Relaxed structures from a DFT study of Nb on W's site in free-standing monolayer 2H-WS2

They can include metastable forms and reference structures, such as a clean host or a free molecule. Learned potentials proposed many of the starting structures, and made any amorphous part.

A slab (NbS72W35, charge -1), relaxed in rev-vdW-DF2:
108
Lattice="19.0394 0 0 -9.5197 16.4886 0 0 0 19" pbc="T T F"
S 3.172 1.831 7.929
S 6.347 1.831 7.925
S 9.52 1.831 7.925
S 12.693 1.831 7.926
S 15.868 1.831 7.93
S 0 1.872 7.907
S -1.589 4.592 7.924
S 1.589 4.592 7.924
S 4.759 4.581 7.925
S 7.933 4.58 7.925
S 11.107 4.58 7.926
S 14.28 4.581 7.926
S -3.173 7.332 7.924
S 0 7.333 7.924
S 3.172 7.332 7.924
S 6.345 7.329 7.925
S 9.519 7.329 7.925
S 12.693 7.329 7.925
S -4.756 10.075 7.923
S -1.585 10.077 7.924
S 1.586 10.077 7.924
S 4.756 10.075 7.924
S 7.932 10.077 7.926
S 11.107 10.077 7.926
S -6.337 12.816 7.924
S -3.168 12.822 7.924
S 0.001 12.823 7.924
S 3.17 12.822 7.924
S 6.338 12.818 7.925
S 9.52 12.827 7.929
S -7.897 15.552 7.907
S -4.748 15.569 7.923
S -1.583 15.57 7.924
S 1.584 15.57 7.924
S 4.75 15.569 7.925
S 7.9 15.553 7.908
Nb 0.001 0 9.5
W 4.76 2.748 9.499
W 7.933 2.748 9.5
W 11.106 2.747 9.5
W 14.28 2.748 9.5
W -1.587 2.763 9.5
W 1.588 2.763 9.5
W -3.174 5.504 9.5
W 0 5.505 9.5
W 3.173 5.504 9.5
W 6.345 5.497 9.5
W 9.519 5.496 9.5
W 12.693 5.497 9.5
W -4.758 8.246 9.5
W -1.586 8.248 9.5
W 1.586 8.248 9.5
W 4.758 8.246 9.5
W 7.932 8.245 9.5
W 11.106 8.245 9.5
W -6.34 10.988 9.5
W -3.17 10.991 9.5
W 0 10.992 9.5
W 3.17 10.991 9.5
W 6.34 10.989 9.5
W 9.52 10.993 9.5
W -7.92 13.732 9.5
W -4.752 13.736 9.5
W -1.583 13.738 9.5
W 1.584 13.738 9.5
W 4.753 13.737 9.5
W 7.922 13.733 9.5
W -6.332 16.482 9.5
W -3.166 16.485 9.5
W 0 16.486 9.5
W 3.167 16.485 9.5
W 6.334 16.482 9.5
S 3.172 1.831 11.07
S 6.347 1.831 11.074
S 9.52 1.831 11.074
S 12.693 1.831 11.074
S 15.869 1.831 11.071
S 0.001 1.872 11.092
S -1.589 4.592 11.075
S 1.589 4.591 11.075
S 4.759 4.581 11.074
S 7.932 4.58 11.074
S 11.106 4.58 11.074
S 14.28 4.581 11.074
S -3.173 7.333 11.076
S 0 7.333 11.076
S 3.172 7.332 11.076
S 6.345 7.329 11.074
S 9.519 7.329 11.074
S 12.693 7.329 11.074
S -4.756 10.075 11.076
S -1.585 10.077 11.076
S 1.585 10.077 11.076
S 4.756 10.075 11.076
S 7.932 10.077 11.074
S 11.107 10.077 11.074
S -6.337 12.817 11.075
S -3.168 12.822 11.076
S 0.001 12.822 11.076
S 3.169 12.822 11.076
S 6.339 12.817 11.076
S 9.521 12.827 11.071
S -7.897 15.552 11.092
S -4.748 15.569 11.076
S -1.583 15.57 11.076
S 1.584 15.57 11.076
S 4.749 15.569 11.076
S 7.9 15.553 11.093

A slab (NbS162W80, charge -1), relaxed in r2SCAN+rVV10:
243
Lattice="28.5298 0 0 -14.2649 24.7075 0 0 0 19" pbc="T T F"
S 3.17 1.83 7.942
S 6.342 1.829 7.938
S 9.511 1.829 7.938
S 12.68 1.829 7.937
S 15.849 1.829 7.937
S 19.019 1.829 7.938
S 22.189 1.829 7.939
S 25.36 1.83 7.943
S 0 1.873 7.919
S -1.589 4.59 7.937
S 1.588 4.59 7.937
S 4.755 4.578 7.938
S 7.925 4.576 7.938
S 11.095 4.575 7.938
S 14.265 4.575 7.938
S 17.435 4.575 7.938
S 20.605 4.575 7.938
S 23.775 4.577 7.938
S -3.171 7.328 7.937
S 0 7.329 7.937
S 3.17 7.328 7.937
S 6.339 7.322 7.938
S 9.51 7.321 7.938
S 12.68 7.321 7.938
S 15.85 7.321 7.938
S 19.02 7.321 7.938
S 22.19 7.322 7.938
S -4.755 10.069 7.937
S -1.585 10.071 7.937
S 1.585 10.071 7.937
S 4.755 10.069 7.937
S 7.924 10.067 7.937
S 11.095 10.066 7.938
S 14.265 10.066 7.938
S 17.435 10.066 7.938
S 20.605 10.067 7.937
S -6.339 12.812 7.937
S -3.169 12.813 7.937
S 0 12.814 7.937
S 3.169 12.813 7.937
S 6.339 12.812 7.937
S 9.509 12.811 7.937
S 12.68 12.812 7.938
S 15.85 12.812 7.938
S 19.021 12.811 7.937
S -7.922 15.555 7.937
S -4.753 15.556 7.937
S -1.584 15.557 7.937
S 1.584 15.557 7.937
S 4.753 15.556 7.937
S 7.922 15.555 7.937
S 11.094 15.556 7.938
S 14.265 15.557 7.938
S 17.436 15.556 7.938
S -9.504 18.297 7.936
S -6.335 18.3 7.937
S -3.168 18.3 7.937
S 0 18.301 7.937
S 3.168 18.3 7.937
S 6.336 18.299 7.937
S 9.504 18.298 7.937
S 12.678 18.301 7.938
S 15.851 18.301 7.938
S -11.084 21.037 7.937
S -7.917 21.042 7.937
S -4.75 21.044 7.937
S -1.584 21.046 7.937
S 1.584 21.046 7.937
S 4.751 21.045 7.937
S 7.918 21.043 7.937
S 11.085 21.038 7.938
S 14.265 21.048 7.942
S -12.641 23.77 7.919
S -9.495 23.788 7.936
S -6.332 23.789 7.937
S -3.167 23.791 7.937
S 0 23.791 7.937
S 3.167 23.791 7.937
S 6.334 23.789 7.937
S 9.497 23.789 7.938
S 12.643 23.771 7.92
Nb 0.001 0 9.5
W 12.681 -0.001 9.5
W 15.849 -0.001 9.5
W 19.016 -0.002 9.5
W 4.756 2.746 9.499
W 7.927 2.745 9.5
W 11.096 2.745 9.5
W 14.265 2.745 9.5
W 17.434 2.745 9.5
W 20.603 2.745 9.5
W 23.774 2.746 9.5
W -1.587 2.762 9.5
W 1.588 2.762 9.5
W -3.172 5.501 9.5
W 0 5.502 9.5
W 3.171 5.501 9.5
W 6.34 5.492 9.5
W 9.51 5.491 9.5
W 12.68 5.49 9.5
W 15.85 5.49 9.5
W 19.02 5.491 9.5
W 22.189 5.492 9.5
W -4.756 8.24 9.5
W -1.585 8.243 9.5
W 1.585 8.243 9.5
W 4.755 8.241 9.5
W 7.925 8.237 9.5
W 11.095 8.236 9.5
W 14.265 8.236 9.5
W 17.435 8.236 9.5
W 20.605 8.237 9.5
W -6.34 10.983 9.5
W -3.17 10.985 9.5
W 0 10.986 9.5
W 3.17 10.985 9.5
W 6.34 10.983 9.5
W 9.509 10.981 9.5
W 12.68 10.981 9.5
W 15.85 10.981 9.5
W 19.021 10.981 9.5
W -7.923 13.726 9.5
W -4.754 13.727 9.5
W -1.585 13.728 9.5
W 1.585 13.728 9.5
W 4.754 13.727 9.5
W 7.923 13.726 9.5
W 11.094 13.726 9.5
W 14.265 13.726 9.5
W 17.436 13.726 9.5
W -9.506 16.469 9.5
W -6.337 16.47 9.5
W -3.168 16.471 9.5
W 0 16.472 9.5
W 3.168 16.471 9.5
W 6.337 16.47 9.5
W 9.506 16.469 9.5
W 12.679 16.471 9.5
W 15.851 16.471 9.5
W -11.087 19.21 9.5
W -7.919 19.213 9.5
W -4.751 19.215 9.5
W -1.584 19.216 9.5
W 1.584 19.216 9.5
W 4.751 19.215 9.5
W 7.919 19.213 9.5
W 11.087 19.211 9.5
W 14.265 19.216 9.5
W -12.666 21.951 9.5
W -9.499 21.956 9.5
W -6.333 21.958 9.5
W -3.167 21.96 9.5
W 0 21.961 9.5
W 3.167 21.96 9.5
W 6.334 21.959 9.5
W 9.5 21.957 9.5
W 12.668 21.952 9.5
W -11.078 24.701 9.5
W -7.914 24.704 9.5
W -4.751 24.705 9.5
W 7.916 24.704 9.5
W 11.08 24.701 9.5
S 3.17 1.83 11.057
S 6.342 1.829 11.061
S 9.511 1.829 11.062
S 12.68 1.829 11.062
S 15.849 1.829 11.062
S 19.019 1.829 11.062
S 22.188 1.83 11.062
S 25.361 1.83 11.058
S 0.001 1.873 11.08
S -1.588 4.59 11.063
S 1.588 4.589 11.062
S 4.755 4.577 11.061
S 7.925 4.576 11.062
S 11.095 4.575 11.062
S 14.265 4.575 11.062
S 17.435 4.575 11.062
S 20.605 4.576 11.062
S 23.775 4.578 11.062
S -3.171 7.329 11.063
S 0 7.329 11.063
S 3.17 7.328 11.063
S 6.339 7.322 11.062
S 9.51 7.321 11.062
S 12.68 7.321 11.062
S 15.85 7.321 11.062
S 19.02 7.321 11.062
S 22.19 7.322 11.062
S -4.755 10.069 11.062
S -1.585 10.071 11.063
S 1.585 10.071 11.063
S 4.755 10.069 11.062
S 7.924 10.067 11.062
S 11.095 10.066 11.062
S 14.265 10.066 11.062
S 17.435 10.066 11.062
S 20.605 10.067 11.062
S -6.339 12.812 11.062
S -3.169 12.813 11.063
S 0 12.814 11.063
S 3.169 12.813 11.063
S 6.339 12.812 11.062
S 9.509 12.811 11.062
S 12.68 12.812 11.062
S 15.85 12.812 11.062
S 19.021 12.811 11.062
S -7.922 15.555 11.062
S -4.753 15.556 11.063
S -1.584 15.557 11.063
S 1.584 15.557 11.063
S 4.753 15.556 11.063
S 7.922 15.555 11.062
S 11.094 15.556 11.062
S 14.265 15.557 11.062
S 17.436 15.556 11.062
S -9.504 18.297 11.063
S -6.335 18.3 11.063
S -3.168 18.3 11.063
S 0 18.301 11.063
S 3.168 18.3 11.063
S 6.336 18.299 11.063
S 9.504 18.298 11.063
S 12.678 18.301 11.061
S 15.852 18.301 11.061
S -11.084 21.037 11.062
S -7.917 21.042 11.063
S -4.75 21.044 11.063
S -1.584 21.046 11.063
S 1.584 21.046 11.063
S 4.751 21.045 11.063
S 7.918 21.043 11.063
S 11.085 21.038 11.063
S 14.266 21.048 11.058
S -12.64 23.77 11.08
S -9.496 23.788 11.063
S -6.333 23.789 11.063
S -3.167 23.791 11.062
S 0 23.791 11.062
S 3.167 23.791 11.062
S 6.333 23.789 11.063
S 9.497 23.788 11.064
S 12.644 23.771 11.081
